Relaxed crystal structures

NdZnAsO (P4/nmm), relaxed in r2SCAN+rVV10:
{"group": "P4/nmm", "origin": 2, "cell": {"a": 4.024, "c": 8.971}, "sites": [["Nd", "2c", 0.25, 0.25, 0.3681], ["Zn", "2a", 0.75, 0.25, 0], ["As", "2c", 0.25, 0.25, 0.8261], ["O", "2b", 0.75, 0.25, 0.5]]}

Nd2MgZnAs2O2 (P-4m2), relaxed in r2SCAN+rVV10:
{"group": "P-4m2", "cell": {"a": 4.074, "c": 9.046}, "sites": [["Zn", "1a", 0, 0, 0], ["Mg", "1b", 0.5, 0.5, 0], ["O", "1c", 0.5, 0.5, 0.5], ["O", "1d", 0, 0, 0.5], ["Nd", "2g", 0, 0.5, 0.3721], ["As", "2g", 0, 0.5, 0.823]]}

NdMgAsO (P4/nmm), relaxed in r2SCAN+rVV10:
{"group": "P4/nmm", "origin": 2, "cell": {"a": 4.145, "c": 9.067}, "sites": [["Nd", "2c", 0.25, 0.25, 0.3766], ["Mg", "2a", 0.75, 0.25, 0], ["As", "2c", 0.25, 0.25, 0.8206], ["O", "2b", 0.75, 0.25, 0.5]]}
